Relaxed crystal structures

PF3 (Pnma), relaxed in r2SCAN+rVV10:
{"group": "Pnma", "cell": {"a": 7.121, "b": 7.88, "c": 4.627}, "sites": [["P", "4c", 0.0313, 0.25, -0.0071], ["F", "4c", 0.0553, 0.25, 0.6527], ["F", "8d", 0.1728, 0.1, 0.0555]]}

PF3 (Pnma), relaxed in HSEsol:
{"group": "Pnma", "cell": {"a": 8.92, "b": 8.823, "c": 4.884}, "sites": [["P", "4c", 0.0058, 0.25, 0.0352], ["F", "4c", 0.0256, 0.25, 0.7163], ["F", "8d", 0.117, 0.1171, 0.097]]}

PF3 (Pna21), relaxed in r2SCAN+rVV10:
{"group": "Pna2_1", "cell": {"a": 7.302, "b": 4.817, "c": 7.412}, "sites": [["P", "4a", 0.2052, -0.0523, 0.25], ["F", "4a", 0.4027, 0.0671, 0.2102], ["F", "4a", 0.2708, 0.6572, 0.3261], ["F", "4a", 0.1783, 0.0907, 0.4401]]}

PF3 (Cmc21), relaxed in r2SCAN+rVV10:
{"group": "Cmc2_1", "cell": {"a": 6.074, "b": 5.94, "c": 7.055}, "sites": [["P", "4a", 0, 0.2012, 0.25], ["F", "4a", 0, 0.4474, 0.1671], ["F", "8b", 0.1949, 0.2366, 0.3949]]}

PF3 (P213), relaxed in r2SCAN+rVV10:
{"group": "P2_13", "cell": {"a": 6.518}, "sites": [["P", "4a", 0.0235, 0.0235, 0.0235], ["F", "12b", 0.2468, -0.0477, 0.0844]]}

POF3 (P-3m1), relaxed in r2SCAN+rVV10:
{"group": "P-3m1", "cell": {"a": 7.772, "c": 4.665}, "sites": [["P", "2d", "1/3", "2/3", 0.1156], ["O", "2d", "1/3", "2/3", -0.1934], ["F", "6i", 0.4351, 0.5649, 0.2584]]}

SiPOF5 (P21/m), relaxed in r2SCAN+rVV10:
{"group": "P2_1/m", "cell": {"a": 6.5, "b": 5.314, "c": 7.452, "beta": 75.88}, "sites": [["Si", "2e", -0.1514, 0.25, 0.3528], ["O", "2e", 0.09, 0.25, 0.3779], ["P", "2e", 0.3229, 0.25, 0.2355], ["F", "2e", -0.3045, 0.25, 0.5519], ["F", "4f", -0.194, 0.0088, 0.248], ["F", "4f", 0.287, 0.028, 0.1056]]}

PF3 (Pc), no spin, relaxed in r2SCAN+rVV10:
{"group": "Pc", "cell": {"a": 4.726, "b": 7.407, "c": 8.618, "beta": 120.45}, "sites": [["P", "2a", 0, 0.0206, 0], ["P", "2a", 0.4355, 0.461, 0.5051], ["F", "2a", 0.0112, 0.1322, 0.6308], ["F", "2a", 0.063, 0.4659, 0.4527], ["F", "2a", 0.2773, 0.0617, 0.4695], ["F", "2a", 0.3698, 0.3957, 0.315], ["F", "2a", 0.4695, 0.3314, 0.9764], ["F", "2a", 0.701, 0.0583, 0.322]]}

PF3 (R3m), relaxed in r2SCAN+rVV10:
{"group": "R3m", "cell": {"a": 7.499, "c": 4.14}, "sites": [["P", "3a", 0, 0, 0], ["F", "9b", 0.1049, -0.1049, -0.1931]]}

PF3 (Cm), no spin, relaxed in r2SCAN+rVV10:
{"group": "Cm", "cell": {"a": 5.882, "b": 6.084, "c": 4.519, "beta": 128.39}, "sites": [["P", "2a", 0, 0, 0], ["F", "2a", 0.3321, 0, 0.1827], ["F", "4b", 0.4086, 0.3055, 0.7146]]}

PF3 (Cm), relaxed in r2SCAN+rVV10:
{"group": "Cm", "cell": {"a": 5.878, "b": 6.079, "c": 4.517, "beta": 128.38}, "sites": [["P", "2a", 0, 0, 0], ["F", "2a", 0.3323, 0, 0.1825], ["F", "4b", 0.4084, 0.3053, 0.7145]]}
